Relaxed surfaces of Al2RhCu (Fm-3m)

Miller indices refer to the conventional cell with roughly a = 5.9 Å. A slab's termination, or an adsorbate's site, needn't be the most stable one. Unless it was free, the lattice is the bulk crystal's, which may come from another functional.

A (110) slab (14 Al, 7 Cu and 7 Rh atoms), relaxed in r2SCAN+rVV10:
28
Lattice="4.1962 0 0 0 5.9344 0 0 0 26.9287" pbc="T T F"
Al 2.098 1.464 7.107
Al 2.098 4.47 7.107
Cu 0 2.967 7.223
Rh 0 0 7.281
Al 0 1.483 9.248
Al 0 4.451 9.248
Cu 2.098 0 9.286
Rh 2.098 2.967 9.316
Cu 0 2.967 11.349
Rh 0 0 11.351
Al 2.098 1.481 11.375
Al 2.098 4.453 11.375
Cu 2.098 0 13.464
Al 0 1.481 13.464
Rh 2.098 2.967 13.464
Al 0 4.453 13.464
Rh 0 0 15.578
Al 2.098 1.481 15.554
Cu 0 2.967 15.579
Al 2.098 4.453 15.554
Cu 2.098 0 17.643
Rh 2.098 2.967 17.612
Al 0 1.483 17.68
Al 0 4.451 17.68
Rh 0 0 19.648
Cu 0 2.967 19.706
Al 2.098 1.464 19.822
Al 2.098 4.47 19.822

A (111) slab (20 Al, 10 Cu and 10 Rh atoms), relaxed in r2SCAN+rVV10:
40
Lattice="4.1962 0 0 0 7.2681 0 0 0 31.471" pbc="T T F"
Cu 0 2.414 7.524
Al 2.098 1.13 7.983
Al 0 4.872 8.081
Rh 0 0.034 8.927
Rh 2.098 3.58 8.893
Al 2.098 6.028 9.562
Al 0 2.444 9.881
Cu 2.098 1.17 10.582
Cu 0 4.891 10.605
Al 2.098 3.632 11.438
Al 0 0.004 11.451
Rh 2.098 6.06 12.255
Rh 0 2.413 12.372
Al 2.098 1.2 13.161
Al 0 4.853 13.158
Cu 0 0.006 14.038
Cu 2.098 3.626 14.04
Al 2.098 6.049 14.849
Al 0 2.428 14.903
Rh 2.098 1.211 15.736
Rh 0 4.845 15.736
Al 2.098 3.641 16.622
Al 0 7.263 16.568
Cu 0 2.416 17.433
Cu 2.098 6.065 17.431
Al 2.098 1.222 18.31
Al 0 4.838 18.313
Rh 0 0.01 19.099
Rh 2.098 3.631 19.216
Al 0 2.419 20.02
Al 2.098 6.059 20.033
Cu 2.098 1.253 20.889
Cu 0 4.8 20.866
Al 0 7.247 21.59
Al 2.098 3.663 21.909
Rh 0 2.389 22.544
Rh 2.098 6.111 22.578
Al 0 4.818 23.39
Al 2.098 1.292 23.488
Cu 0 0.009 23.947

A (331) slab (32 Al, 16 Cu and 16 Rh atoms), relaxed in r2SCAN+rVV10:
64
Lattice="8.3925 0 0 2.0981 9.1455 0 0 0 25.2315" pbc="T T F"
Cu 4.216 2.683 7.491
Al 2.083 1.382 7.601
Al 6.332 1.379 7.619
Rh 2.114 9.075 8.021
Rh 6.301 9.134 8.017
Al 4.227 7.696 8.108
Al 8.384 7.711 8.106
Cu 2.092 6.307 8.557
Cu 6.32 6.315 8.616
Al 4.213 4.854 8.716
Al 8.399 4.781 8.795
Rh 2.152 3.44 9.171
Rh 6.264 3.44 9.229
Al 8.403 2.006 9.379
Al 4.211 1.858 9.686
Cu 2.067 0.445 9.94
Cu 6.35 0.456 9.964
Al 2.11 8.169 10.274
Al 6.3 8.208 10.282
Rh 4.213 6.708 10.577
Rh 8.393 6.739 10.58
Al 2.094 5.316 10.856
Al 6.313 5.301 10.94
Cu 8.403 3.823 11.204
Cu 4.2 3.878 11.238
Al 2.102 2.405 11.519
Al 6.301 2.417 11.573
Rh 8.412 0.992 11.914
Rh 4.187 0.984 12.052
Al 4.191 8.644 12.278
Al 8.403 8.668 12.301
Cu 2.091 7.199 12.611
Cu 6.301 7.241 12.621
Al 8.382 5.772 12.931
Al 4.202 5.796 12.954
Rh 2.107 4.311 13.18
Rh 6.274 4.303 13.317
Al 4.193 2.89 13.713
Al 8.386 2.877 13.658
Cu 2.095 1.417 13.994
Cu 6.284 1.471 14.027
Al 10.472 9.14 14.291
Al 6.299 9.125 14.376
Rh 4.18 7.732 14.654
Rh 8.392 7.701 14.652
Al 2.092 6.233 14.949
Al 6.283 6.271 14.957
Cu 4.227 4.85 15.292
Cu 8.337 4.838 15.267
Al 2.083 3.437 15.546
Al 6.283 3.289 15.852
Rh 8.422 1.855 16.003
Rh 4.142 1.854 16.061
Al 6.288 0.514 16.436
Al 2.082 0.441 16.515
Cu 2.073 8.125 16.616
Cu 6.301 8.134 16.674
Al 4.165 6.744 17.123
Al 8.401 6.729 17.126
Rh 2.092 5.306 17.215
Rh 6.279 5.365 17.21
Al 4.211 3.912 17.63
Al 8.355 3.916 17.613
Cu 2.079 2.612 17.741

A (211) slab (18 Al, 9 Cu and 9 Rh atoms), relaxed in r2SCAN+rVV10:
36
Lattice="4.1962 0 0 0 10.2786 0 0 0 24.0308" pbc="T T F"
Al 2.098 2.625 7.201
Cu 2.098 5.23 7.332
Al 2.098 7.783 7.271
Rh 2.098 0.088 7.378
Al 0 4.28 8.219
Cu 0 1.707 8.333
Rh 0 6.822 8.342
Al 0 9.424 8.256
Al 2.098 0.882 9.627
Rh 2.098 3.475 9.638
Al 2.098 6.04 9.625
Cu 2.098 8.606 9.636
Al 0 2.566 10.774
Cu 0 5.118 10.784
Al 0 7.694 10.762
Rh 0 10.275 10.831
Cu 2.098 1.713 12.015
Al 2.098 4.291 12.016
Rh 2.098 6.852 12.015
Al 2.098 9.414 12.015
Rh 0 3.429 13.2
Cu 0 8.587 13.246
Al 0 0.86 13.257
Al 0 6.011 13.269
Al 2.098 2.544 14.403
Cu 2.098 5.099 14.395
Al 2.098 7.665 14.406
Rh 2.098 10.23 14.393
Cu 0 1.719 15.698
Rh 0 6.883 15.689
Al 0 4.281 15.775
Al 0 9.425 15.812
Rh 2.098 3.338 16.653
Cu 2.098 8.475 16.699
Al 2.098 0.801 16.83
Al 2.098 5.922 16.76
